Relaxed structures: P-3m1 SrMg2Bi2(10-11) on P63mc BeO(11-20)

2 cells of SrMg2Bi2(10-11) on 4 of BeO(11-20), with [1-210] along [1-100]; the film is strained by −2.5% and −2.9% in the plane and +1.3% along its normal. The learned potential PET-MAD placed the film on the substrate, for up to three pairs of terminations. DFT then relaxed up to 6 Å on each side of the interface, with the rest of the substrate held and the rest of the film rigid, and the same atoms of each slab alone.

The interface (96 Be, 24 Bi, 24 Mg, 96 O and 12 Sr atoms), relaxed in r2SCAN+rVV10:
252
Lattice="0 4.657 0 -17.4649 0 0 0 0 50.4" pbc="T T F"
O -14.708 0.756 6.516
O -10.342 0.756 6.516
O -5.976 0.756 6.516
O -1.61 0.756 6.516
O -16.892 3.904 6.517
O -12.526 3.904 6.517
O -8.159 3.904 6.517
O -3.793 3.904 6.517
Be -13.206 0.61 6.697
Be -8.84 0.61 6.697
Be -4.474 0.61 6.697
Be -0.107 0.61 6.697
Be -15.39 4.052 6.697
Be -11.024 4.052 6.697
Be -6.658 4.052 6.697
Be -2.291 4.052 6.697
O -16.927 1.551 7.812
Be -15.279 1.57 7.78
O -12.561 1.551 7.812
Be -10.913 1.57 7.78
O -8.194 1.551 7.812
Be -6.546 1.57 7.78
O -3.828 1.551 7.812
Be -2.18 1.57 7.78
Be -17.463 3.09 7.78
O -14.745 3.108 7.811
Be -13.097 3.09 7.78
O -10.378 3.108 7.811
Be -8.73 3.09 7.78
O -6.012 3.108 7.811
Be -4.364 3.09 7.78
O -1.646 3.108 7.811
O -14.749 0.781 9.17
Be -13.103 0.772 9.185
O -10.383 0.781 9.17
Be -8.737 0.772 9.185
O -6.017 0.781 9.17
Be -4.371 0.772 9.185
O -1.651 0.781 9.17
Be -0.004 0.772 9.185
O -16.932 3.877 9.17
Be -15.286 3.886 9.186
O -12.566 3.877 9.17
Be -10.92 3.886 9.186
O -8.2 3.877 9.17
Be -6.554 3.886 9.186
O -3.833 3.877 9.17
Be -2.188 3.886 9.186
O -16.932 1.552 10.507
Be -15.282 1.552 10.507
O -12.566 1.552 10.507
Be -10.916 1.552 10.507
O -8.2 1.552 10.507
Be -6.55 1.552 10.507
O -3.833 1.552 10.507
Be -2.183 1.552 10.507
O -14.749 3.105 10.507
Be -13.099 3.105 10.507
O -10.383 3.105 10.507
Be -8.733 3.105 10.507
O -6.017 3.105 10.507
Be -4.366 3.105 10.507
O -1.65 3.105 10.507
Be 0 3.105 10.507
O -14.749 0.776 11.852
Be -13.099 0.776 11.852
O -10.383 0.776 11.852
Be -8.733 0.776 11.852
O -6.017 0.776 11.852
Be -4.366 0.776 11.852
O -1.65 0.776 11.852
Be 0 0.776 11.852
O -16.932 3.881 11.852
Be -15.282 3.881 11.852
O -12.566 3.881 11.852
Be -10.916 3.881 11.852
O -8.2 3.881 11.852
Be -6.55 3.881 11.852
O -3.833 3.881 11.852
Be -2.183 3.881 11.852
O -16.932 1.552 13.196
Be -15.282 1.552 13.196
O -12.566 1.552 13.196
Be -10.916 1.552 13.196
O -8.2 1.552 13.196
Be -6.55 1.552 13.196
O -3.833 1.552 13.196
Be -2.183 1.552 13.196
O -14.749 3.105 13.196
Be -13.099 3.105 13.196
O -10.383 3.105 13.196
Be -8.733 3.105 13.196
O -6.017 3.105 13.196
Be -4.366 3.105 13.196
O -1.65 3.105 13.196
Be 0 3.105 13.196
O -14.749 0.776 14.54
Be -13.099 0.776 14.54
O -10.383 0.776 14.54
Be -8.733 0.776 14.54
O -6.017 0.776 14.54
Be -4.366 0.776 14.54
O -1.65 0.776 14.54
Be 0 0.776 14.54
O -16.932 3.881 14.54
Be -15.282 3.881 14.54
O -12.566 3.881 14.54
Be -10.916 3.881 14.54
O -8.2 3.881 14.54
Be -6.55 3.881 14.54
O -3.833 3.881 14.54
Be -2.183 3.881 14.54
O -16.932 1.552 15.885
Be -15.282 1.552 15.885
O -12.566 1.552 15.885
Be -10.916 1.552 15.885
O -8.2 1.552 15.885
Be -6.55 1.552 15.885
O -3.833 1.552 15.885
Be -2.183 1.552 15.885
O -14.749 3.105 15.885
Be -13.099 3.105 15.885
O -10.383 3.105 15.885
Be -8.733 3.105 15.885
O -6.017 3.105 15.885
Be -4.366 3.105 15.885
O -1.65 3.105 15.885
Be 0 3.105 15.885
O -14.755 0.777 17.235
Be -13.104 0.778 17.209
O -10.381 0.776 17.22
Be -8.73 0.777 17.218
O -6.01 0.774 17.23
Be -4.366 0.772 17.24
O -1.649 0.774 17.235
Be -0.002 0.776 17.24
O -16.933 3.877 17.243
Be -15.288 3.882 17.241
O -12.568 3.888 17.209
Be -10.912 3.885 17.227
O -8.197 3.885 17.214
Be -6.546 3.88 17.231
O -3.832 3.875 17.24
Be -2.186 3.876 17.238
O -12.568 1.561 18.512
Be -10.916 1.562 18.545
O -8.195 1.554 18.533
Be -13.093 3.108 18.52
Be -8.726 3.103 18.535
O -16.933 1.544 18.587
O -3.831 1.538 18.596
Be -15.29 1.561 18.569
Be -6.55 1.555 18.566
Be -2.182 1.55 18.568
O -14.748 3.119 18.6
O -10.379 3.113 18.569
O -6.015 3.107 18.565
Be -4.374 3.094 18.582
O -1.649 3.107 18.577
Be -0.002 3.1 18.585
O -14.737 0.793 19.948
Be -13.079 0.785 19.89
O -10.371 0.79 19.908
Be -8.73 0.778 19.912
O -6.029 0.768 19.943
O -12.545 3.914 19.865
O -8.201 3.897 19.891
Be -4.397 0.747 19.97
Be -17.457 0.767 19.998
O -1.656 0.762 19.957
O -16.913 3.881 19.974
Be -15.272 3.916 19.997
Be -10.895 3.916 19.959
Be -6.551 3.883 19.964
O -3.835 3.865 19.962
Be -2.185 3.878 19.979
Be -13.135 2.967 20.952
Be -8.83 2.975 21.007
O -12.493 1.618 21.069
O -8.211 1.603 21.138
Be -15.357 1.711 21.108
Be -10.981 1.71 21.077
Be -6.698 1.69 21.122
Be -2.323 1.698 21.061
Be -0.092 2.954 21.133
O -16.866 1.582 21.249
Be -4.473 3.001 21.173
O -1.611 3.038 21.213
O -5.997 3.063 21.213
O -3.854 1.537 21.29
O -14.632 3.101 21.313
O -10.333 3.119 21.271
Mg -4.753 1.123 23.326
Mg -14.028 3.391 23.492
Bi -12.404 1.034 24.102
Bi -3.45 3.468 24.163
Sr -9.983 3.38 24.333
Bi -7.475 1.045 24.387
Sr -1.17 1.122 24.636
Bi -16.44 3.443 24.792
Mg -6.125 3.394 25.489
Mg -14.941 1.098 25.636
Mg -11.921 1.048 27.01
Mg -3.187 3.439 27.085
Bi -10.409 3.385 27.812
Bi -1.687 1.104 27.902
Sr -8.034 1.069 28.049
Sr -16.791 3.42 28.216
Bi -14.444 1.079 28.48
Bi -5.712 3.408 28.48
Mg -4.224 1.083 29.295
Mg -12.957 3.412 29.295
Mg -1.288 1.089 30.783
Mg -10.02 3.418 30.783
Bi -8.534 1.094 31.597
Bi -17.266 3.422 31.597
Sr -14.917 1.087 31.901
Sr -6.185 3.415 31.901
Bi -3.836 1.079 32.209
Bi -12.568 3.408 32.209
Mg -11.08 1.083 33.024
Mg -2.348 3.412 33.024
Mg -8.144 1.089 34.512
Mg -16.876 3.418 34.512
Bi -15.39 1.094 35.326
Bi -6.657 3.422 35.326
Sr -4.308 1.087 35.63
Sr -13.041 3.415 35.63
Bi -10.692 1.079 35.938
Bi -1.959 3.408 35.938
Mg -0.471 1.083 36.753
Mg -9.204 3.412 36.753
Mg -15 1.089 38.241
Mg -6.268 3.418 38.241
Bi -4.781 1.094 39.055
Bi -13.513 3.422 39.055
Sr -11.164 1.087 39.359
Sr -2.432 3.415 39.359
Bi -0.062 1.087 39.676
Bi -8.794 3.416 39.676
Mg -7.29 1.088 40.554
Mg -16.022 3.417 40.554
Mg -4.295 1.088 41.95
Mg -13.028 3.417 41.95
Bi -11.58 1.088 42.847
Bi -2.848 3.416 42.847
Sr -0.546 1.085 43.043
Sr -9.278 3.413 43.043
Bi -6.931 1.084 43.515
Bi -15.664 3.412 43.515
Mg -14.156 1.085 43.88
Mg -5.423 3.414 43.88

The strained slab of P-3m1 SrMg2Bi2(10-11) alone (24 Bi, 24 Mg and 12 Sr atoms), relaxed in r2SCAN+rVV10:
60
Lattice="0 4.657 0 -17.4649 0 0 0 0 33.6" pbc="T T F"
Mg -5.064 1.106 6.695
Mg -13.796 3.434 6.693
Bi -12.286 1.106 7.057
Bi -3.554 3.435 7.057
Sr -1.222 1.106 7.567
Sr -9.954 3.434 7.567
Bi -7.65 1.106 7.704
Bi -16.382 3.434 7.703
Mg -14.931 1.106 8.629
Mg -6.2 3.434 8.63
Mg -11.937 1.108 10.036
Mg -3.205 3.437 10.036
Bi -1.71 1.108 10.898
Bi -10.442 3.437 10.897
Sr -8.068 1.107 11.187
Sr -16.8 3.436 11.185
Bi -14.454 1.105 11.521
Bi -5.721 3.434 11.521
Mg -4.233 1.11 12.336
Mg -12.966 3.438 12.336
Mg -1.297 1.116 13.824
Mg -10.03 3.444 13.824
Bi -8.543 1.12 14.637
Bi -17.275 3.449 14.637
Sr -14.926 1.113 14.942
Sr -6.194 3.441 14.942
Bi -3.845 1.105 15.25
Bi -12.577 3.434 15.25
Mg -11.089 1.11 16.065
Mg -2.357 3.438 16.065
Mg -8.153 1.116 17.553
Mg -16.886 3.444 17.553
Bi -15.399 1.12 18.366
Bi -6.666 3.449 18.366
Sr -4.317 1.113 18.671
Sr -13.05 3.441 18.671
Bi -10.701 1.105 18.979
Bi -1.969 3.434 18.979
Mg -0.481 1.11 19.794
Mg -9.213 3.438 19.794
Mg -15.009 1.116 21.282
Mg -6.277 3.444 21.282
Bi -4.79 1.12 22.095
Bi -13.522 3.449 22.095
Sr -11.174 1.113 22.4
Sr -2.441 3.441 22.4
Bi -0.071 1.114 22.717
Bi -8.803 3.442 22.717
Mg -7.299 1.115 23.594
Mg -16.032 3.443 23.594
Mg -4.305 1.115 24.99
Mg -13.037 3.443 24.99
Bi -11.59 1.114 25.887
Bi -2.857 3.443 25.887
Sr -0.555 1.111 26.083
Sr -9.287 3.439 26.083
Bi -6.941 1.11 26.555
Bi -15.673 3.439 26.555
Mg -14.165 1.112 26.92
Mg -5.433 3.44 26.92
